Relaxed structures from a DFT study of atomic I adsorbed on Al-terminated θ-CuAl2(001) precovered with 10.9 Al per nm²

They can include metastable forms and reference structures, such as a clean host or a free molecule. Learned potentials proposed many of the starting structures, and made any amorphous part.

A slab (Al80Cu24I), relaxed in rev-vdW-DF2 with the first 48 atoms held:
105
Lattice="12.0884 0 0 0 12.0884 0 0 0 25" pbc="T T F"
Al 3.979 0.957 6
Al 10.023 0.957 6
Al 0.957 2.065 6
Al 7.001 2.065 6
Al 5.088 3.979 6
Al 11.132 3.979 6
Al 2.065 5.088 6
Al 8.11 5.088 6
Al 3.979 7.001 6
Al 10.023 7.001 6
Al 0.957 8.11 6
Al 7.001 8.11 6
Al 5.088 10.023 6
Al 11.132 10.023 6
Al 2.065 11.132 6
Al 8.11 11.132 6
Cu 0 0 7.218
Cu 6.044 0 7.218
Cu 3.022 3.022 7.218
Cu 9.066 3.022 7.218
Cu 0 6.044 7.218
Cu 6.044 6.044 7.218
Cu 3.022 9.066 7.218
Cu 9.066 9.066 7.218
Al 2.065 0.957 8.435
Al 8.11 0.957 8.435
Al 5.088 2.065 8.435
Al 11.132 2.065 8.435
Al 0.957 3.979 8.435
Al 7.001 3.979 8.435
Al 3.979 5.088 8.435
Al 10.023 5.088 8.435
Al 2.065 7.001 8.435
Al 8.11 7.001 8.435
Al 5.088 8.11 8.435
Al 11.132 8.11 8.435
Al 0.957 10.023 8.435
Al 7.001 10.023 8.435
Al 3.979 11.132 8.435
Al 10.023 11.132 8.435
Cu 0 0 9.653
Cu 6.044 0 9.653
Cu 3.022 3.022 9.653
Cu 9.066 3.022 9.653
Cu 0 6.044 9.653
Cu 6.044 6.044 9.653
Cu 3.022 9.066 9.653
Cu 9.066 9.066 9.653
Al 3.984 1.009 10.812
Al 0.948 2.082 10.795
Al 6.971 2.063 10.845
Al 11.157 3.955 10.796
Al 8.126 5.09 10.803
Al 3.967 6.988 10.819
Al 10.057 7.013 10.828
Al 0.995 8.07 10.846
Al 6.981 8.1 10.794
Al 5.077 10.006 10.795
Al 11.136 9.986 10.794
Al 2.054 11.162 10.767
Al 8.125 11.157 10.835
Al 10.027 0.97 10.877
Al 5.06 4.008 10.872
Al 2.068 5.095 10.884
Cu 9.045 2.997 12.118
Cu 3.024 3.084 12.116
Cu 6.059 6.037 12.124
Cu 0.06 6.068 12.109
Cu 3.021 9.094 12.116
Cu 9.04 9.053 12.116
Cu 6.004 12.068 12.128
Cu 12.04 12.076 12.126
Al 3.759 11.308 12.94
Al 10.126 5.055 13.039
Al 8.209 6.908 13.026
Al 0.85 9.902 12.951
Al 6.835 9.891 13.001
Al 1.915 1.125 13.142
Al 6.912 3.89 13.088
Al 8.03 0.909 13.236
Al 11.199 2.105 13.227
Al 4.946 7.971 13.207
Al 9.982 11.092 13.153
Al 4.986 1.976 13.278
Al 0.947 3.985 13.315
Al 3.945 5.176 13.29
Al 11.009 8.036 13.304
Al 2.095 7.094 13.374
Al 9.102 3.162 14.717
Al 0 5.996 14.802
Al 6.32 6.202 14.844
Al 8.799 9.134 14.752
Al 5.733 11.693 14.806
Al 0.287 11.757 14.827
Al 2.927 3.022 14.855
Al 3.297 9.447 14.889
Al 9.931 0.62 15.256
Al 0.767 8.725 15.346
Al 3.026 0.224 15.398
Al 5.428 3.776 15.423
Al 9.097 5.816 15.385
Al 6.064 8.981 15.434
Al 7.002 1.738 15.706
Al 10.584 7.843 16.198
I 8.682 0.279 17.593

A slab (Al80Cu24I), relaxed in rev-vdW-DF2 with the first 48 atoms held:
105
Lattice="12.0884 0 0 0 12.0884 0 0 0 25" pbc="T T F"
Al 3.979 0.957 6
Al 10.023 0.957 6
Al 0.957 2.065 6
Al 7.001 2.065 6
Al 5.088 3.979 6
Al 11.132 3.979 6
Al 2.065 5.088 6
Al 8.11 5.088 6
Al 3.979 7.001 6
Al 10.023 7.001 6
Al 0.957 8.11 6
Al 7.001 8.11 6
Al 5.088 10.023 6
Al 11.132 10.023 6
Al 2.065 11.132 6
Al 8.11 11.132 6
Cu 0 0 7.218
Cu 6.044 0 7.218
Cu 3.022 3.022 7.218
Cu 9.066 3.022 7.218
Cu 0 6.044 7.218
Cu 6.044 6.044 7.218
Cu 3.022 9.066 7.218
Cu 9.066 9.066 7.218
Al 2.065 0.957 8.435
Al 8.11 0.957 8.435
Al 5.088 2.065 8.435
Al 11.132 2.065 8.435
Al 0.957 3.979 8.435
Al 7.001 3.979 8.435
Al 3.979 5.088 8.435
Al 10.023 5.088 8.435
Al 2.065 7.001 8.435
Al 8.11 7.001 8.435
Al 5.088 8.11 8.435
Al 11.132 8.11 8.435
Al 0.957 10.023 8.435
Al 7.001 10.023 8.435
Al 3.979 11.132 8.435
Al 10.023 11.132 8.435
Cu 0 0 9.653
Cu 6.044 0 9.653
Cu 3.022 3.022 9.653
Cu 9.066 3.022 9.653
Cu 0 6.044 9.653
Cu 6.044 6.044 9.653
Cu 3.022 9.066 9.653
Cu 9.066 9.066 9.653
Al 3.974 0.99 10.825
Al 10.035 0.996 10.843
Al 0.972 2.066 10.824
Al 6.964 2.078 10.833
Al 11.164 3.953 10.798
Al 8.123 5.098 10.806
Al 3.95 6.968 10.81
Al 10.039 7.024 10.843
Al 6.99 8.095 10.796
Al 5.065 10.011 10.806
Al 11.154 9.984 10.794
Al 2.06 11.156 10.809
Al 8.121 11.167 10.788
Al 5.062 4.005 10.867
Al 2.049 5.079 10.875
Al 0.991 8.086 10.867
Cu 12.06 0.011 12.12
Cu 9.059 3.018 12.101
Cu 3.037 3.059 12.113
Cu 6.075 6.01 12.121
Cu 0.025 6.079 12.103
Cu 3.008 9.093 12.125
Cu 9.057 9.086 12.122
Cu 6.002 12.065 12.113
Al 10.036 5.107 13.001
Al 6.868 9.9 12.973
Al 9.915 11.201 13.027
Al 3.787 11.288 13.047
Al 6.958 3.888 13.129
Al 8.158 7.014 13.125
Al 5.025 7.988 13.103
Al 0.855 9.966 13.053
Al 8.001 0.983 13.18
Al 11.192 2.143 13.19
Al 3.932 5.175 13.249
Al 1.898 1.153 13.268
Al 5.026 1.968 13.292
Al 0.977 4.011 13.292
Al 2.053 7.041 13.35
Al 11.011 8.08 13.302
Al 9.182 3.048 14.74
Al 2.949 3.053 14.839
Al 12 5.936 14.766
Al 6.24 6.147 14.836
Al 3.292 9.149 14.79
Al 8.831 9.358 14.818
Al 5.872 11.678 14.78
Al 11.894 12.024 14.756
Al 2.345 11.606 15.329
Al 5.462 3.67 15.442
Al 9.007 5.684 15.394
Al 0.729 8.591 15.382
Al 6.069 8.932 15.399
Al 9.249 0.053 15.468
Al 7.103 1.671 15.812
Al 10.481 7.762 16.128
I 3.315 0.258 17.583

A slab (Al80Cu24I), relaxed in rev-vdW-DF2 with the first 48 atoms held:
105
Lattice="12.0884 0 0 0 12.0884 0 0 0 25" pbc="T T F"
Al 3.979 0.957 6
Al 10.023 0.957 6
Al 0.957 2.065 6
Al 7.001 2.065 6
Al 5.088 3.979 6
Al 11.132 3.979 6
Al 2.065 5.088 6
Al 8.11 5.088 6
Al 3.979 7.001 6
Al 10.023 7.001 6
Al 0.957 8.11 6
Al 7.001 8.11 6
Al 5.088 10.023 6
Al 11.132 10.023 6
Al 2.065 11.132 6
Al 8.11 11.132 6
Cu 0 0 7.218
Cu 6.044 0 7.218
Cu 3.022 3.022 7.218
Cu 9.066 3.022 7.218
Cu 0 6.044 7.218
Cu 6.044 6.044 7.218
Cu 3.022 9.066 7.218
Cu 9.066 9.066 7.218
Al 2.065 0.957 8.435
Al 8.11 0.957 8.435
Al 5.088 2.065 8.435
Al 11.132 2.065 8.435
Al 0.957 3.979 8.435
Al 7.001 3.979 8.435
Al 3.979 5.088 8.435
Al 10.023 5.088 8.435
Al 2.065 7.001 8.435
Al 8.11 7.001 8.435
Al 5.088 8.11 8.435
Al 11.132 8.11 8.435
Al 0.957 10.023 8.435
Al 7.001 10.023 8.435
Al 3.979 11.132 8.435
Al 10.023 11.132 8.435
Cu 0 0 9.653
Cu 6.044 0 9.653
Cu 3.022 3.022 9.653
Cu 9.066 3.022 9.653
Cu 0 6.044 9.653
Cu 6.044 6.044 9.653
Cu 3.022 9.066 9.653
Cu 9.066 9.066 9.653
Al 3.972 1.001 10.806
Al 0.955 2.056 10.787
Al 6.965 2.062 10.833
Al 11.147 3.943 10.77
Al 8.135 5.106 10.794
Al 3.982 7.002 10.831
Al 6.99 8.092 10.799
Al 5.079 9.998 10.791
Al 11.151 9.966 10.794
Al 2.053 11.159 10.769
Al 8.118 11.162 10.826
Al 10.032 0.981 10.868
Al 5.048 4.008 10.868
Al 2.088 5.108 10.86
Al 10.055 7.015 10.862
Al 1.008 8.056 10.871
Cu 9.057 2.986 12.111
Cu 6.071 6.035 12.128
Cu 0.065 6.05 12.15
Cu 3.035 9.108 12.125
Cu 9.023 9.083 12.116
Cu 6.005 12.03 12.111
Cu 12.048 12.061 12.114
Cu 3.016 3.084 12.172
Al 0.758 3.797 13.026
Al 6.943 3.905 13.028
Al 10.087 5.029 13.048
Al 0.876 9.922 12.983
Al 6.804 9.857 12.998
Al 3.73 11.355 12.95
Al 8.207 6.962 13.098
Al 9.944 11.18 13.064
Al 1.829 1.153 13.232
Al 5.083 1.959 13.192
Al 4.927 7.933 13.245
Al 7.973 0.948 13.251
Al 3.951 5.191 13.281
Al 10.992 8.11 13.277
Al 11.04 1.908 13.427
Al 2.1 7.125 13.381
Al 12.047 6.03 14.74
Al 3.113 2.982 14.839
Al 8.999 3.11 14.777
Al 8.826 9.353 14.796
Al 5.717 11.669 14.822
Al 6.304 6.101 14.858
Al 3.326 9.47 14.914
Al 0.167 11.759 14.879
Al 2.99 0.21 15.428
Al 9.633 0.319 15.437
Al 5.737 3.498 15.405
Al 9.117 5.759 15.411
Al 0.765 8.725 15.368
Al 6.09 8.921 15.445
Al 7.26 1.381 15.967
Al 10.539 7.858 16.127
I 1.294 4.356 16.534

A slab (Al80Cu24I), relaxed in rev-vdW-DF2 with the first 48 atoms held:
105
Lattice="12.0884 0 0 0 12.0884 0 0 0 25" pbc="T T F"
Al 3.979 0.957 6
Al 10.023 0.957 6
Al 0.957 2.065 6
Al 7.001 2.065 6
Al 5.088 3.979 6
Al 11.132 3.979 6
Al 2.065 5.088 6
Al 8.11 5.088 6
Al 3.979 7.001 6
Al 10.023 7.001 6
Al 0.957 8.11 6
Al 7.001 8.11 6
Al 5.088 10.023 6
Al 11.132 10.023 6
Al 2.065 11.132 6
Al 8.11 11.132 6
Cu 0 0 7.218
Cu 6.044 0 7.218
Cu 3.022 3.022 7.218
Cu 9.066 3.022 7.218
Cu 0 6.044 7.218
Cu 6.044 6.044 7.218
Cu 3.022 9.066 7.218
Cu 9.066 9.066 7.218
Al 2.065 0.957 8.435
Al 8.11 0.957 8.435
Al 5.088 2.065 8.435
Al 11.132 2.065 8.435
Al 0.957 3.979 8.435
Al 7.001 3.979 8.435
Al 3.979 5.088 8.435
Al 10.023 5.088 8.435
Al 2.065 7.001 8.435
Al 8.11 7.001 8.435
Al 5.088 8.11 8.435
Al 11.132 8.11 8.435
Al 0.957 10.023 8.435
Al 7.001 10.023 8.435
Al 3.979 11.132 8.435
Al 10.023 11.132 8.435
Cu 0 0 9.653
Cu 6.044 0 9.653
Cu 3.022 3.022 9.653
Cu 9.066 3.022 9.653
Cu 0 6.044 9.653
Cu 6.044 6.044 9.653
Cu 3.022 9.066 9.653
Cu 9.066 9.066 9.653
Al 3.978 0.997 10.81
Al 0.952 2.077 10.821
Al 6.976 2.06 10.839
Al 11.168 3.948 10.817
Al 8.13 5.098 10.8
Al 3.959 6.981 10.817
Al 10.05 7.008 10.815
Al 6.981 8.102 10.8
Al 5.075 10.003 10.804
Al 11.144 9.987 10.8
Al 2.055 11.168 10.771
Al 8.12 11.166 10.837
Al 10.04 0.993 10.877
Al 5.055 4.004 10.858
Al 2.058 5.076 10.895
Al 1.001 8.053 10.872
Cu 9.067 3.011 12.104
Cu 3.025 3.068 12.131
Cu 0.059 6.032 12.111
Cu 6.048 6.031 12.119
Cu 3.016 9.085 12.109
Cu 9.047 9.074 12.136
Cu 6.001 12.049 12.129
Cu 12.047 12.081 12.12
Al 6.942 3.901 13.03
Al 10.103 5.062 13.048
Al 6.811 9.866 13.006
Al 0.889 9.957 12.994
Al 3.745 11.308 12.957
Al 8.187 6.943 13.05
Al 9.943 11.193 13.093
Al 7.984 0.972 13.245
Al 1.877 1.14 13.203
Al 5.041 1.973 13.229
Al 4.92 7.945 13.223
Al 11.077 8.073 13.188
Al 3.918 5.184 13.278
Al 11.131 2.027 13.354
Al 0.935 3.955 13.382
Al 2.052 7.107 13.408
Al 9.039 3.149 14.748
Al 12.026 6.028 14.827
Al 6.287 6.117 14.836
Al 8.839 9.251 14.758
Al 5.734 11.681 14.836
Al 3.068 3.01 14.851
Al 3.259 9.41 14.889
Al 0.166 11.808 14.868
Al 2.993 0.176 15.42
Al 9.661 0.421 15.431
Al 5.729 3.534 15.408
Al 9.108 5.83 15.377
Al 0.657 8.768 15.352
Al 6.064 8.926 15.439
Al 7.275 1.432 15.956
Al 10.486 7.902 16.362
I 10.108 8.214 18.858
